Crystal record: NaAg3VTe4 (P-43m)

This crystal was derived from NaAg3TiTe4 (P-43m; itself a constructed crystal) by replacing Ti by V.

How was it computed?
Structure relaxed by r2SCAN in the program VASP. Relaxed separately: PBEsol (VASP) and the machine-learned potential SevenNet-l3i5.

Computing times, on virtual CPUs of a shared Intel Xeon server
Method | k-points | One run
r2SCAN (VASP) | 5×5×5 | not given
r2SCAN (GPAW) | 5×5×5 | 5.7 min on 8 CPUs
PBEsol (VASP) | 5×5×5 | not given
sX-LDA (VASP) | 3×3×3 | not given
SevenNet-l3i5 | n/a | under 1 s on 1 CPU
One run is the wall time to compute the 9-atom cell from scratch, at fixed geometry with those k-points, plus any analysis of its bands, orbitals and charges, which differs between methods.

r2SCAN tends to overstate a metal's moments. The density of states is a broadened average over interpolated bands, and can be 20% or more from the value at the Fermi level itself. Bulk NaAg3VTe4 was computed with parallel spins. At its relaxed geometry under PBEsol, one antiparallel start ends about 70 meV per magnetic atom higher, and no other order was tried. That test may not hold for r2SCAN, which finds much larger moments.

Where are the atoms?
{"space_group": "P-43m (No. 215)", "abc_angstrom": [6.577, 6.577, 6.577], "angles": [90, 90, 90], "sites": [["Na", "1a", 0, 0, 0], ["V", "1b", 0.5, 0.5, 0.5], ["Ag", "3c", 0, 0.5, 0.5], ["Te", "4e", 0.2698, 0.2698, 0.2698]]}

What is known of its stability?
At 0 K, SevenNet-l3i5 finds it unstable, with imaginary vibration at the zone centre (down to 28i cm⁻¹).

What does the calculation predict?
Method | Formation energy (eV/atom) | Spin moment per atom (μB) | Volume per atom (Å³) | Density of states at E_F (states/eV per atom)
r2SCAN | −0.356 | 0.11 | 31.61 | 0.34
PBEsol | −0.201 | 0.11 | 30.31 | 0.39
SevenNet-l3i5 | −0.308 | n/a | 32.50 | n/a

It has no band gap in r2SCAN, and the states at the Fermi level are mainly V d. The hybrid HSE06 in the program VASP has no result, as it failed a test of convergence. PBEsol+DMFT in the program w2dynamics has no result, as its self-consistent loop didn't settle.